Relaxed structures: P42/mnm RuO2(100) on Pm-3n Nb3Te(110)

3 cells of RuO2(100) on 1 of Nb3Te(110), with [01-1] along [001]; the film is strained by −2.5% and −4.0% in the plane and +4.2% along its normal. The learned potential PET-MAD placed the film on the substrate, for up to three pairs of terminations. DFT then relaxed up to 6 Å on each side of the interface, with the rest of the substrate held and the rest of the film rigid, and the same atoms of each slab alone.

The interface (24 Nb, 36 O, 18 Ru and 8 Te atoms), relaxed in r2SCAN+rVV10:
86
Lattice="5.2535 0 0 0 7.4296 0 0 0 43.2" pbc="T T F"
Te 0.001 0.013 7.588
Te 2.622 3.704 7.592
Nb 5.249 4.557 8.563
Nb 2.63 6.591 8.563
Nb 1.315 1.859 9.507
Nb 3.943 1.857 9.505
Nb 2.628 4.691 10.346
Nb 5.253 6.457 10.342
Te 2.627 0.001 11.309
Te 0.001 3.717 11.309
Nb 0 0.93 12.208
Nb 2.627 2.784 12.207
Nb 1.313 5.572 13.147
Nb 3.94 5.572 13.147
Nb 2.627 0.929 14.076
Nb 0 2.786 14.076
Te 0 0 15.005
Te 2.627 3.715 15.005
Nb 0 4.644 15.934
Nb 2.627 6.501 15.934
Nb 1.323 1.871 16.85
Nb 3.936 1.877 16.846
Nb 0.006 6.524 17.768
Nb 2.645 4.632 17.868
Te 0.055 3.789 18.642
Te 2.643 0.006 18.691
Nb 5.192 1.121 19.573
Nb 2.882 2.724 20.013
Nb 3.946 5.464 20.497
Nb 1.293 5.696 20.704
O 1.232 2.009 20.928
O 5.145 7.171 21.081
O 2.47 4.234 21.491
Nb 5.055 2.943 22.043
Nb 3.382 0.346 22.099
Ru 2.536 2.604 22.909
Ru 0.549 0.084 23.05
Ru 4.485 5.234 23.152
O 2.536 0.799 23.843
O 4.231 3.259 23.844
O 0.868 5.747 23.965
O 1.552 3.287 24.597
O 3.382 5.774 24.676
O 5.154 0.769 24.753
Ru 1.75 5.027 25.496
Ru 3.502 0.096 25.559
Ru 0.011 2.547 25.551
O 3.634 1.859 26.397
O 0.131 4.329 26.367
O 1.881 6.797 26.381
O 1.023 1.85 26.977
O 2.763 4.325 26.95
O 4.508 6.809 26.99
Ru 4.35 5.065 27.848
Ru 0.854 0.104 27.855
Ru 2.597 2.596 27.853
O 2.423 0.855 28.771
O 4.174 3.332 28.771
O 0.672 5.808 28.771
O 5.048 0.86 29.252
O 1.546 3.336 29.252
O 3.297 5.813 29.252
Ru 3.498 0.088 30.178
Ru 5.249 2.565 30.178
Ru 1.747 5.041 30.178
O 3.668 1.825 31.059
O 0.166 4.301 31.059
O 1.917 6.778 31.059
O 1.044 1.826 31.63
O 2.795 4.303 31.63
O 4.546 6.779 31.63
Ru 0.887 0.079 32.519
Ru 2.638 2.556 32.519
Ru 4.389 5.032 32.519
O 2.494 0.801 33.383
O 4.245 3.277 33.383
O 0.743 5.754 33.383
O 5.129 0.792 34.007
O 1.627 3.269 34.007
O 3.378 5.745 34.007
Ru 3.453 0.121 34.853
Ru 5.204 2.598 34.853
Ru 1.702 5.074 34.853
O 3.837 1.706 35.792
O 0.335 4.183 35.792
O 2.086 6.66 35.792

The slab of Pm-3n Nb3Te(110) alone (24 Nb and 8 Te atoms), relaxed in r2SCAN+rVV10:
32
Lattice="5.2535 0 0 0 7.4296 0 0 0 26.88" pbc="T T F"
Te 0.001 0.013 6.554
Te 2.622 3.704 6.559
Nb 5.249 4.557 7.529
Nb 2.63 6.591 7.53
Nb 1.315 1.859 8.473
Nb 3.943 1.857 8.472
Nb 2.628 4.691 9.312
Nb 5.253 6.457 9.309
Te 2.627 0.001 10.275
Te 0.001 3.717 10.275
Nb 0 0.93 11.175
Nb 2.627 2.784 11.174
Nb 1.313 5.572 12.114
Nb 3.94 5.572 12.114
Nb 2.627 0.929 13.043
Nb 0 2.786 13.043
Te 0 0 13.971
Te 2.627 3.715 13.971
Nb 0 4.644 14.9
Nb 2.627 6.501 14.9
Nb 1.313 1.857 15.828
Nb 3.94 1.857 15.828
Nb 2.627 4.618 16.8
Nb 0 6.526 16.8
Te 2.627 0.009 17.627
Te 0 3.706 17.627
Nb 5.253 0.993 18.801
Nb 2.627 2.722 18.801
Nb 1.314 5.572 19.425
Nb 3.94 5.571 19.425
Nb 2.626 0.7 20.311
Nb 0 3.015 20.312

The strained slab of P42/mnm RuO2(100) alone (36 O and 18 Ru atoms), relaxed in r2SCAN+rVV10:
54
Lattice="5.2535 0 0 0 7.4296 0 0 0 26.88" pbc="T T F"
O 1.158 1.819 6.638
O 2.91 4.296 6.638
O 4.661 6.772 6.638
Ru 0.748 0.252 7.605
Ru 2.499 2.729 7.605
Ru 4.25 5.205 7.605
O 2.431 0.919 8.442
O 4.183 3.395 8.442
O 0.68 5.872 8.442
O 5.046 0.928 9.075
O 1.544 3.405 9.075
O 3.295 5.881 9.075
Ru 3.437 0.208 9.938
Ru 5.188 2.685 9.938
Ru 1.686 5.161 9.938
O 3.58 1.966 10.814
O 0.077 4.442 10.814
O 1.829 6.919 10.814
O 0.95 1.964 11.396
O 2.701 4.441 11.396
O 4.453 6.917 11.396
Ru 0.783 0.226 12.282
Ru 2.534 2.703 12.282
Ru 4.285 5.179 12.282
O 2.359 0.972 13.195
O 4.111 3.448 13.195
O 0.608 5.925 13.195
O 4.985 0.976 13.677
O 1.482 3.453 13.677
O 3.233 5.929 13.677
Ru 3.434 0.205 14.603
Ru 5.185 2.681 14.603
Ru 1.683 5.158 14.603
O 3.605 1.941 15.483
O 0.102 4.418 15.483
O 1.853 6.894 15.483
O 0.98 1.943 16.055
O 2.731 4.419 16.055
O 4.483 6.896 16.055
Ru 0.823 0.196 16.944
Ru 2.574 2.672 16.944
Ru 4.326 5.149 16.944
O 2.43 0.917 17.808
O 4.181 3.394 17.808
O 0.679 5.87 17.808
O 5.065 0.908 18.432
O 1.563 3.385 18.432
O 3.314 5.862 18.432
Ru 3.389 0.238 19.278
Ru 5.141 2.714 19.278
Ru 1.638 5.191 19.278
O 3.773 1.823 20.217
O 0.271 4.299 20.217
O 2.022 6.776 20.217
